Relaxed structures from a DFT study of Sb on Si's site at the 90° Shockley partial in Si (Fd-3m)

They can include metastable forms and reference structures, such as a clean host or a free molecule. Learned potentials proposed many of the starting structures, and made any amorphous part.

The defect in the dipole's cell (SbSi575, charge -1), relaxed in r2SCAN:
576
Lattice="18.8602 -18.9094 0.0129 21.0645 18.9094 -0.0214 0 0 15.3992" pbc="T T T"
Si 19.641 -16.151 0.019
Si 21.83 -15.35 0.019
Si 15.071 -12.996 0.017
Si 21.737 -12.993 0.014
Si 17.291 -12.204 0.018
Si 23.922 -12.164 0.012
Si 10.551 -9.858 0.018
Si 17.256 -9.841 0.013
Si 23.892 -9.823 0.008
Si 19.48 -9.058 0.012
Si 19.505 -6.7 0.011
Si 26.114 -6.701 0.001
Si 8.264 -5.876 0.01
Si 15.063 -5.901 0.005
Si 21.73 -5.909 0.008
Si 28.33 -5.942 0.027
Si 21.829 -3.552 0.008
Si 28.371 -3.599 0.041
Si 15.163 -3.538 0.005
Si 3.679 -2.756 0.02
Si 17.43 -2.764 0.004
Si 24.06 -2.758 0.001
Si 17.739 -0.417 0.012
Si 1.08 0.396 0.03
Si 19.969 0.392 -0.005
Si 20.26 2.739 0.01
Si 27.03 2.689 0.003
Si 34.03 2.707 0.027
Si 7.345 2.791 0.001
Si 13.755 2.888 0.016
Si 22.501 3.548 0.017
Si 36.235 3.55 0.01
Si 15.966 3.598 0.006
Si 29.369 5.842 0.027
Si 16.024 5.934 0.009
Si 22.627 5.906 0.004
Si 18.235 6.706 0.003
Si 24.863 6.703 0.019
Si 31.613 6.654 0.002
Si 11.643 9.059 -0.009
Si 18.252 9.053 0.005
Si 24.898 9.066 0.008
Si 13.849 9.823 0.025
Si 20.459 9.849 -0.001
Si 27.135 9.84 0.016
Si 20.421 12.205 -0.003
Si 27.108 12.213 0.002
Si 16.016 12.939 -0.011
Si 22.63 12.997 -0.005
Si 22.534 15.355 -0.007
Si 18.098 16.132 -0.01
Si 3.348 -0.397 0.081
Si 7.634 0.429 0.072
Si 29.331 3.447 0.052
Si 13.821 12.157 0.057
Si 30.583 -2.856 0.159
Si 13.357 0.606 0.261
Si 31.123 -0.611 0.664
Si 11.143 0.615 1.254
Si 33.33 -0.606 1.663
Si 11.721 -3.426 1.805
Si 10.586 2.866 1.758
Si 16.328 -16.148 1.947
Si 18.528 -15.346 1.947
Si 18.422 -12.991 1.94
Si 25.025 -12.961 1.923
Si 13.895 -12.254 1.939
Si 20.629 -12.201 1.937
Si 13.889 -9.863 1.93
Si 20.591 -9.846 1.933
Si 27.183 -9.821 1.907
Si 16.126 -9.066 1.939
Si 29.403 -9.101 1.928
Si 9.432 -9.035 1.944
Si 22.798 -9.045 1.934
Si 29.393 -6.781 1.936
Si 16.159 -6.692 1.941
Si 22.82 -6.695 1.932
Si 9.437 -6.633 1.931
Si 18.402 -5.913 1.937
Si 25.034 -5.911 1.926
Si 11.685 -5.823 1.869
Si 18.506 -3.552 1.939
Si 25.118 -3.559 1.927
Si 4.835 -3.531 1.949
Si 33.738 -2.897 1.929
Si 20.751 -2.757 1.929
Si 14.054 -2.706 1.908
Si 21.039 -0.408 1.912
Si 27.593 -0.427 1.883
Si 23.3 0.391 1.864
Si 37.705 0.401 1.916
Si 16.976 2.748 1.938
Si 23.623 2.736 1.92
Si 4.079 2.76 1.934
Si 32.73 3.39 1.932
Si 19.199 3.542 1.936
Si 25.909 3.5 1.931
Si 6.231 3.607 1.905
Si 12.722 3.725 1.92
Si 32.721 5.804 1.922
Si 19.307 5.897 1.929
Si 25.996 5.875 1.923
Si 12.742 6.033 1.93
Si 14.958 6.735 1.934
Si 21.53 6.698 1.929
Si 8.344 6.766 1.862
Si 28.271 9.037 1.939
Si 14.955 9.064 1.946
Si 21.56 9.059 1.927
Si 17.155 9.845 1.929
Si 23.782 9.856 1.93
Si 17.114 12.189 1.928
Si 23.756 12.219 1.925
Si 19.307 12.988 1.923
Si 25.981 13.013 1.927
Si 19.206 15.338 1.916
Si 21.392 16.143 1.916
Si 21.078 18.502 1.927
Si 31.585 -6.012 2.021
Si 27.335 -2.786 1.957
Si 7.06 -2.703 1.956
Si 14.537 -0.38 2.008
Si 4.48 0.414 2.001
Si 16.753 0.394 1.961
Si 30.38 2.648 2.035
Si 28.252 6.641 1.963
Si 31.563 -3.687 2.092
Si 6.794 -0.338 2.107
Si 29.79 0.343 2.319
Si 11.241 -0.343 3.462
Si 34.244 0.336 3.68
Si 9.475 3.682 3.694
Si 26.084 -9.07 3.839
Si 12.774 -9.029 3.846
Si 26.081 -6.742 3.85
Si 12.79 -6.633 3.824
Si 24.052 -2.761 3.847
Si 10.661 -2.648 3.753
Si 24.278 -0.409 3.821
Si 36.558 -0.418 3.786
Si 1.101 0.403 3.847
Si 26.491 0.374 3.774
Si 33.981 2.703 3.829
Si 13.694 2.778 3.827
Si 22.526 3.54 3.844
Si 36.207 3.53 3.837
Si 22.638 5.903 3.847
Si 9.454 6.006 3.764
Si 24.88 6.691 3.843
Si 24.916 9.066 3.845
Si 20.412 12.195 3.848
Si 27.149 12.258 3.847
Si 22.618 12.991 3.846
Si 22.516 15.346 3.841
Si 18.1 16.144 3.839
Si 19.651 -16.147 3.87
Si 21.837 -15.343 3.871
Si 15.061 -13.013 3.858
Si 21.734 -12.994 3.863
Si 17.285 -12.217 3.861
Si 23.926 -12.195 3.857
Si 10.549 -9.866 3.863
Si 17.255 -9.854 3.859
Si 23.885 -9.853 3.855
Si 19.479 -9.066 3.858
Si 19.508 -6.707 3.856
Si 28.296 -6.04 3.854
Si 15.048 -5.874 3.863
Si 21.729 -5.909 3.855
Si 8.324 -5.8 3.864
Si 28.314 -3.731 3.862
Si 21.828 -3.556 3.851
Si 34.808 -3.612 3.88
Si 15.124 -3.5 3.869
Si 8.313 -3.386 3.854
Si 3.654 -2.765 3.865
Si 17.412 -2.75 3.865
Si 3.335 -0.405 3.871
Si 17.726 -0.404 3.921
Si 13.439 0.42 3.899
Si 19.991 0.39 3.871
Si 20.281 2.74 3.854
Si 26.988 2.699 3.876
Si 7.301 2.893 3.856
Si 15.911 3.548 3.857
Si 29.361 5.829 3.915
Si 16.001 5.901 3.858
Si 31.608 6.641 3.854
Si 18.217 6.685 3.852
Si 11.648 6.767 3.852
Si 18.241 9.036 3.85
Si 11.639 9.087 3.859
Si 13.856 9.814 3.878
Si 20.448 9.839 3.851
Si 27.153 9.867 3.855
Si 13.835 12.138 3.911
Si 16.014 12.954 3.862
Si 30.449 -2.869 4.026
Si 29.318 3.433 3.98
Si 7.708 0.603 4.124
Si 29.891 -0.616 4.528
Si 9.914 0.606 5.123
Si 27.676 -0.614 5.517
Si 10.453 2.851 5.627
Si 11.712 -3.435 5.738
Si 33.403 -0.432 5.715
Si 37.691 0.393 5.706
Si 8.359 6.747 5.714
Si 21.098 18.509 5.743
Si 16.301 -16.156 5.785
Si 18.509 -15.359 5.791
Si 18.411 -13 5.789
Si 25.024 -12.946 5.796
Si 13.936 -12.208 5.783
Si 20.62 -12.211 5.788
Si 20.58 -9.856 5.785
Si 13.909 -9.834 5.77
Si 27.191 -9.83 5.759
Si 16.142 -9.054 5.781
Si 22.788 -9.062 5.779
Si 29.398 -9.07 5.792
Si 9.432 -9.041 5.789
Si 16.171 -6.689 5.778
Si 22.802 -6.716 5.781
Si 29.389 -6.748 5.799
Si 9.436 -6.642 5.785
Si 31.593 -6.001 5.844
Si 18.411 -5.914 5.78
Si 25.013 -5.944 5.774
Si 11.68 -5.831 5.762
Si 18.518 -3.558 5.779
Si 25.067 -3.608 5.776
Si 4.82 -3.548 5.78
Si 27.278 -2.897 5.766
Si 20.762 -2.759 5.778
Si 33.693 -2.795 5.784
Si 7.03 -2.706 5.77
Si 14.017 -2.7 5.818
Si 21.057 -0.413 5.789
Si 4.32 0.408 5.822
Si 16.593 0.401 5.843
Si 23.286 0.402 5.768
Si 16.964 2.742 5.783
Si 23.603 2.747 5.777
Si 4.083 2.772 5.783
Si 19.195 3.536 5.772
Si 25.868 3.537 5.763
Si 32.853 3.509 5.787
Si 6.24 3.629 5.8
Si 12.668 3.578 5.755
Si 12.71 5.924 5.762
Si 19.305 5.894 5.776
Si 25.982 5.901 5.776
Si 32.782 5.882 5.774
Si 14.923 6.691 5.784
Si 21.531 6.69 5.771
Si 28.232 6.676 5.806
Si 14.938 9.032 5.8
Si 21.56 9.051 5.773
Si 28.264 9.058 5.786
Si 17.146 9.814 5.777
Si 23.783 9.844 5.768
Si 17.117 12.156 5.773
Si 23.752 12.207 5.767
Si 19.303 12.987 5.772
Si 25.974 12.998 5.77
Si 19.21 15.344 5.766
Si 21.399 16.147 5.767
Si 31.565 -3.676 5.899
Si 6.53 -0.372 5.883
Si 14.273 -0.34 5.945
Si 30.629 2.68 5.887
Si 31.216 0.37 6.174
Si 9.82 -0.371 7.31
Si 26.748 0.329 7.529
Si 10.414 -2.679 7.596
Si 24.432 -0.42 7.634
Si 34.508 0.369 7.602
Si 27.034 2.688 7.626
Si 9.471 3.675 7.587
Si 9.445 5.997 7.641
Si 19.641 -16.151 7.718
Si 21.83 -15.35 7.719
Si 15.071 -12.996 7.713
Si 21.737 -12.993 7.713
Si 17.291 -12.205 7.716
Si 23.922 -12.164 7.711
Si 10.551 -9.858 7.715
Si 17.255 -9.842 7.711
Si 23.892 -9.823 7.707
Si 12.783 -9.05 7.697
Si 19.479 -9.058 7.71
Si 26.1 -9.041 7.684
Si 12.811 -6.668 7.674
Si 19.505 -6.7 7.71
Si 26.113 -6.702 7.698
Si 8.264 -5.876 7.709
Si 15.063 -5.901 7.704
Si 21.729 -5.909 7.707
Si 28.329 -5.942 7.719
Si 21.829 -3.553 7.707
Si 28.369 -3.599 7.721
Si 34.799 -3.634 7.685
Si 8.19 -3.504 7.698
Si 15.163 -3.538 7.704
Si 3.679 -2.756 7.72
Si 17.43 -2.764 7.703
Si 24.059 -2.759 7.697
Si 17.739 -0.418 7.71
Si 36.718 -0.413 7.664
Si 1.081 0.396 7.729
Si 19.969 0.392 7.689
Si 20.26 2.739 7.7
Si 34.025 2.707 7.705
Si 7.345 2.791 7.701
Si 13.755 2.888 7.717
Si 29.331 3.448 7.743
Si 22.499 3.549 7.69
Si 36.231 3.55 7.701
Si 15.966 3.598 7.707
Si 29.369 5.842 7.716
Si 16.024 5.934 7.709
Si 22.627 5.906 7.702
Si 11.651 6.737 7.682
Si 18.235 6.706 7.702
Si 24.863 6.702 7.693
Si 31.613 6.653 7.697
Si 11.643 9.06 7.69
Si 18.252 9.053 7.705
Si 24.899 9.064 7.698
Si 13.849 9.823 7.725
Si 20.459 9.849 7.698
Si 27.135 9.84 7.712
Si 20.421 12.205 7.696
Si 27.109 12.213 7.701
Si 16.015 12.94 7.689
Si 22.63 12.997 7.695
Si 22.535 15.355 7.693
Si 18.097 16.132 7.689
Si 3.348 -0.397 7.78
Si 7.634 0.429 7.771
Si 13.82 12.157 7.757
Si 30.579 -2.853 7.859
Si 13.358 0.606 7.962
Si 31.117 -0.605 8.363
Si 11.144 0.615 8.954
Si 33.325 -0.603 9.362
Si 11.723 -3.424 9.505
Si 23.288 0.383 9.549
Si 10.587 2.866 9.459
Si 25.827 3.555 9.465
Si 16.324 -16.148 9.641
Si 18.525 -15.347 9.644
Si 18.42 -12.992 9.638
Si 25.025 -12.96 9.622
Si 13.899 -12.251 9.636
Si 20.627 -12.202 9.636
Si 13.892 -9.86 9.628
Si 20.589 -9.848 9.632
Si 27.183 -9.82 9.606
Si 16.127 -9.065 9.638
Si 29.402 -9.098 9.626
Si 9.436 -9.03 9.641
Si 22.797 -9.048 9.633
Si 29.392 -6.778 9.632
Si 16.158 -6.692 9.64
Si 22.817 -6.7 9.631
Si 9.438 -6.63 9.629
Si 18.4 -5.915 9.636
Si 25.031 -5.916 9.624
Si 11.687 -5.821 9.568
Si 18.503 -3.555 9.638
Si 25.112 -3.565 9.623
Si 4.835 -3.531 9.649
Si 33.736 -2.894 9.628
Si 20.745 -2.761 9.627
Si 27.337 -2.811 9.647
Si 14.056 -2.705 9.608
Si 27.606 -0.46 9.555
Si 21.03 -0.413 9.608
Si 37.705 0.401 9.614
Si 16.981 2.748 9.637
Si 23.585 2.73 9.606
Si 4.078 2.76 9.633
Si 32.755 3.393 9.621
Si 19.205 3.542 9.632
Si 6.23 3.607 9.605
Si 12.723 3.726 9.621
Si 32.727 5.809 9.617
Si 19.308 5.896 9.628
Si 25.993 5.91 9.609
Si 12.742 6.033 9.63
Si 14.958 6.735 9.634
Si 21.53 6.7 9.625
Si 8.344 6.766 9.561
Si 28.274 9.043 9.636
Si 14.956 9.063 9.645
Si 21.561 9.059 9.626
Si 17.155 9.845 9.629
Si 23.785 9.852 9.625
Si 17.114 12.189 9.627
Si 23.758 12.216 9.624
Si 19.307 12.988 9.622
Si 25.982 13.013 9.626
Si 19.207 15.338 9.615
Si 21.393 16.143 9.616
Si 21.078 18.501 9.626
Si 31.585 -6.011 9.721
Si 7.06 -2.704 9.656
Si 14.539 -0.38 9.707
Si 4.48 0.414 9.7
Si 16.755 0.395 9.66
Si 30.421 2.645 9.705
Si 28.261 6.648 9.652
Si 31.561 -3.685 9.79
Si 6.795 -0.338 9.807
Si 29.786 0.348 10.027
Si 11.243 -0.343 11.162
Si 34.247 0.334 11.378
Si 9.475 3.682 11.393
Si 26.083 -9.07 11.538
Si 12.786 -9.016 11.546
Si 26.079 -6.742 11.549
Si 12.796 -6.624 11.523
Si 24.028 -2.797 11.545
Si 10.663 -2.648 11.452
Si 24.208 -0.453 11.518
Si 36.561 -0.419 11.484
Si 26.443 0.161 11.464
Si 1.101 0.403 11.546
Si 33.989 2.701 11.529
Si 13.698 2.778 11.527
Si 22.523 3.548 11.544
Si 36.211 3.53 11.536
Si 22.634 5.907 11.547
Si 9.453 6.007 11.463
Si 24.875 6.694 11.542
Si 18.242 9.036 11.55
Si 24.918 9.068 11.545
Si 20.413 12.195 11.548
Si 27.151 12.259 11.546
Si 22.62 12.988 11.546
Si 22.517 15.344 11.541
Si 18.101 16.144 11.538
Si 19.648 -16.148 11.569
Si 21.834 -15.344 11.57
Si 15.061 -13.013 11.558
Si 21.733 -12.994 11.562
Si 17.284 -12.219 11.561
Si 23.926 -12.196 11.557
Si 17.252 -9.857 11.558
Si 23.884 -9.853 11.555
Si 10.563 -9.843 11.562
Si 19.475 -9.072 11.557
Si 19.5 -6.716 11.556
Si 28.297 -6.044 11.554
Si 15.052 -5.87 11.562
Si 21.719 -5.925 11.554
Si 8.325 -5.798 11.563
Si 28.316 -3.736 11.563
Si 21.808 -3.577 11.55
Si 34.809 -3.612 11.578
Si 15.126 -3.498 11.569
Si 8.315 -3.385 11.554
Si 3.655 -2.765 11.564
Si 17.412 -2.75 11.565
Si 3.335 -0.405 11.57
Si 17.728 -0.405 11.621
Si 13.441 0.421 11.599
Si 19.991 0.389 11.571
Si 20.282 2.739 11.554
Sb 27.029 2.685 11.576
Si 7.3 2.893 11.556
Si 15.916 3.548 11.557
Si 16.003 5.901 11.558
Si 29.393 5.893 11.613
Si 18.218 6.685 11.552
Si 31.639 6.672 11.553
Si 11.648 6.769 11.551
Si 11.638 9.09 11.558
Si 13.856 9.814 11.578
Si 20.45 9.838 11.551
Si 27.155 9.867 11.554
Si 13.835 12.138 11.609
Si 16.014 12.954 11.561
Si 30.449 -2.868 11.726
Si 29.544 3.527 11.685
Si 7.709 0.603 11.823
Si 29.888 -0.615 12.233
Si 9.914 0.606 12.822
Si 27.685 -0.644 13.246
Si 10.453 2.85 13.326
Si 11.713 -3.433 13.438
Si 33.411 -0.435 13.413
Si 37.692 0.393 13.405
Si 8.358 6.747 13.413
Si 21.099 18.509 13.443
Si 16.3 -16.157 13.488
Si 18.508 -15.359 13.492
Si 18.41 -13.001 13.49
Si 25.024 -12.945 13.495
Si 13.943 -12.204 13.485
Si 20.619 -12.212 13.488
Si 20.579 -9.857 13.486
Si 13.912 -9.83 13.471
Si 27.19 -9.829 13.459
Si 16.144 -9.053 13.482
Si 22.787 -9.064 13.48
Si 29.397 -9.068 13.493
Si 9.436 -9.035 13.49
Si 16.17 -6.688 13.478
Si 22.8 -6.719 13.481
Si 29.388 -6.746 13.502
Si 9.438 -6.638 13.485
Si 31.593 -6.002 13.543
Si 18.41 -5.916 13.48
Si 25.011 -5.947 13.476
Si 11.682 -5.828 13.462
Si 18.515 -3.561 13.479
Si 25.064 -3.612 13.479
Si 4.82 -3.548 13.48
Si 27.282 -2.922 13.478
Si 20.756 -2.763 13.479
Si 33.695 -2.798 13.484
Si 7.03 -2.706 13.47
Si 14.018 -2.699 13.517
Si 21.049 -0.418 13.491
Si 4.32 0.408 13.522
Si 16.595 0.401 13.543
Si 23.277 0.394 13.478
Si 16.969 2.742 13.483
Si 23.568 2.742 13.488
Si 4.082 2.772 13.483
Si 19.202 3.535 13.476
Si 32.889 3.519 13.499
Si 6.239 3.629 13.5
Si 12.669 3.579 13.453
Si 12.71 5.925 13.461
Si 19.306 5.894 13.476
Si 25.979 5.94 13.489
Si 32.789 5.891 13.479
Si 14.924 6.691 13.483
Si 21.531 6.691 13.474
Si 28.241 6.684 13.516
Si 14.939 9.032 13.499
Si 21.561 9.051 13.473
Si 28.267 9.065 13.488
Si 17.147 9.814 13.476
Si 23.785 9.84 13.472
Si 17.118 12.156 13.472
Si 23.753 12.204 13.468
Si 19.303 12.986 13.471
Si 25.974 12.998 13.47
Si 19.21 15.344 13.466
Si 21.399 16.146 13.466
Si 31.567 -3.678 13.598
Si 6.53 -0.372 13.583
Si 14.275 -0.339 13.645
Si 30.681 2.683 13.63
Si 25.79 3.597 13.625
Si 31.226 0.361 13.874
Si 9.819 -0.371 15.009
Si 26.745 0.332 15.239
Si 10.413 -2.679 15.295
Si 24.431 -0.42 15.342
Si 34.511 0.369 15.303
Si 9.471 3.675 15.286
Si 9.445 5.997 15.34
Si 12.783 -9.05 15.397
Si 26.1 -9.041 15.385
Si 12.811 -6.667 15.374
Si 34.8 -3.635 15.386
Si 8.19 -3.504 15.398
Si 36.72 -0.413 15.364
Si 11.651 6.737 15.381
